Relaxed surfaces of Fe5Ge (P-3m1)

Miller indices refer to the conventional cell with roughly a = 4.0 Å, c = 5.0 Å. A slab's termination, or an adsorbate's site, needn't be the most stable one. Unless it was free, the lattice is the bulk crystal's, which may come from another functional.

A (11-20) slab with C added as an adsorbate (1 C, 20 Fe and 4 Ge atoms, net moment 48.2 μB), relaxed in RPBE with the first 12 atoms held:
25
Lattice="5.0484 0 0 0 7.0875 0 0 0 20.2779" pbc="T T F"
Ge 2.524 3.544 5.604
Fe 0.918 1.204 5.841
Fe 3.496 1.229 5.847
Fe 1.553 5.858 5.847
Fe 4.13 5.883 5.841
Fe 0 3.544 5.891
Fe 0 0 7.801
Fe 1.646 2.378 7.828
Fe 3.402 4.71 7.828
Ge 2.524 0 7.888
Fe 4.197 2.366 7.898
Fe 0.852 4.721 7.898
Ge 2.524 3.544 9.843
Fe 0.83 1.163 9.876
Fe 4.218 5.925 9.875
Fe 3.38 1.183 9.966
Fe 0 3.544 10.04
Fe 1.667 5.904 9.967
Fe 0 0 11.907
Fe 1.437 2.178 11.985
Fe 4.016 2.371 11.984
Fe 1.034 4.715 11.986
Fe 3.612 4.91 11.984
Ge 2.523 0 12.155
C 2.526 3.543 12.572

A (11-20) slab with C added as an adsorbate (1 C, 20 Fe and 4 Ge atoms, net moment 47.7 μB), relaxed in RPBE with the first 12 atoms held:
25
Lattice="5.0484 0 0 0 7.0875 0 0 0 20.2779" pbc="T T F"
Ge 2.524 3.544 5.604
Fe 0.918 1.204 5.841
Fe 3.496 1.229 5.847
Fe 1.553 5.858 5.847
Fe 4.13 5.883 5.841
Fe 0 3.544 5.891
Fe 0 0 7.801
Fe 1.646 2.378 7.828
Fe 3.402 4.71 7.828
Ge 2.524 0 7.888
Fe 4.197 2.366 7.898
Fe 0.852 4.721 7.898
Fe 0.837 1.167 9.862
Fe 3.375 1.16 9.921
Ge 2.524 3.544 9.926
Fe 1.673 5.928 9.921
Fe 4.21 5.92 9.862
Fe 0 3.544 10.069
Fe 5.048 0 11.897
Fe 3.894 2.153 11.964
Fe 1.422 2.292 11.955
Fe 3.624 4.796 11.955
Fe 1.153 4.936 11.964
Ge 2.523 0 12.183
C 5.048 3.544 12.323

A (11-20) slab with O added as an adsorbate (20 Fe, 4 Ge and 1 O atoms, net moment 50.4 μB), relaxed in RPBE with the first 12 atoms held:
25
Lattice="5.0484 0 0 0 7.0875 0 0 0 20.2779" pbc="T T F"
Ge 2.524 3.544 5.604
Fe 0.918 1.204 5.841
Fe 3.496 1.229 5.847
Fe 1.553 5.858 5.847
Fe 4.13 5.883 5.841
Fe 0 3.544 5.891
Fe 0 0 7.801
Fe 1.646 2.378 7.828
Fe 3.402 4.71 7.828
Ge 2.524 0 7.888
Fe 4.197 2.366 7.898
Fe 0.852 4.721 7.898
Ge 2.524 3.544 9.828
Fe 0.842 1.171 9.889
Fe 4.206 5.916 9.889
Fe 3.396 1.182 9.96
Fe 0 3.544 10.044
Fe 1.652 5.906 9.96
Fe 0 0 11.896
Fe 1.464 2.228 11.998
Fe 4.054 2.327 12.011
Fe 0.995 4.76 12.011
Fe 3.585 4.859 11.998
Ge 2.524 0 12.124
O 2.524 3.544 12.91

A (11-20) slab with O added as an adsorbate (20 Fe, 4 Ge and 1 O atoms, net moment 49.9 μB), relaxed in RPBE with the first 12 atoms held:
25
Lattice="5.0484 0 0 0 7.0875 0 0 0 20.2779" pbc="T T F"
Ge 2.524 3.544 5.604
Fe 0.918 1.204 5.841
Fe 3.496 1.229 5.847
Fe 1.553 5.858 5.847
Fe 4.13 5.883 5.841
Fe 0 3.544 5.891
Fe 0 0 7.801
Fe 1.646 2.378 7.828
Fe 3.402 4.71 7.828
Ge 2.524 0 7.888
Fe 4.197 2.366 7.898
Fe 0.852 4.721 7.898
Fe 0.847 1.185 9.89
Fe 3.386 1.17 9.931
Fe 0 3.544 9.941
Fe 1.662 5.917 9.931
Fe 4.201 5.902 9.89
Ge 2.524 3.544 9.951
Fe 0 0 11.88
Fe 4.012 2.272 11.953
Fe 1.037 4.816 11.953
Ge 2.524 0 12.086
Fe 1.433 2.312 12.052
Fe 3.615 4.775 12.052
O 0 3.544 12.969

A (11-20) slab with O added as an adsorbate (20 Fe, 4 Ge and 1 O atoms, net moment 49.8 μB), relaxed in RPBE with the first 12 atoms held:
25
Lattice="5.0484 0 0 0 7.0875 0 0 0 20.2779" pbc="T T F"
Ge 2.524 3.544 5.604
Fe 0.918 1.204 5.841
Fe 3.496 1.229 5.847
Fe 1.553 5.858 5.847
Fe 4.13 5.883 5.841
Fe 0 3.544 5.891
Fe 0 0 7.801
Fe 1.646 2.378 7.828
Fe 3.402 4.71 7.828
Ge 2.524 0 7.888
Fe 4.197 2.366 7.898
Fe 0.852 4.721 7.898
Fe 0.843 1.19 9.883
Fe 3.399 1.19 9.949
Ge 2.511 3.572 9.882
Fe 5.031 3.56 9.949
Fe 4.163 5.92 9.893
Fe 1.623 5.916 9.974
Fe 4.944 0.085 11.866
Fe 1.512 2.396 11.916
Fe 4.044 2.415 11.966
Fe 0.8 4.812 12.012
Fe 3.327 4.855 12.036
Ge 2.418 0.083 12.104
O 4.593 3.86 13.093

A (11-20) slab (20 Fe and 4 Ge atoms, net moment 49.8 μB), relaxed in RPBE with the first 12 atoms held:
24
Lattice="5.0484 0 0 0 7.0875 0 0 0 20.2779" pbc="T T F"
Ge 2.524 3.544 5.604
Fe 0.918 1.204 5.841
Fe 3.496 1.229 5.847
Fe 1.553 5.858 5.847
Fe 4.13 5.883 5.841
Fe 0 3.544 5.891
Fe 0 0 7.801
Fe 1.646 2.378 7.828
Fe 3.402 4.71 7.828
Ge 2.524 0 7.888
Fe 4.197 2.366 7.898
Fe 0.852 4.721 7.898
Fe 0.85 1.179 9.879
Fe 3.399 1.165 9.948
Ge 2.524 3.544 9.891
Fe 1.649 5.922 9.948
Fe 4.198 5.909 9.879
Fe 0 3.544 9.972
Fe 0 0 11.883
Fe 1.55 2.313 11.939
Fe 4.125 2.339 11.927
Fe 0.923 4.748 11.927
Fe 3.499 4.774 11.939
Ge 2.524 0 12.171
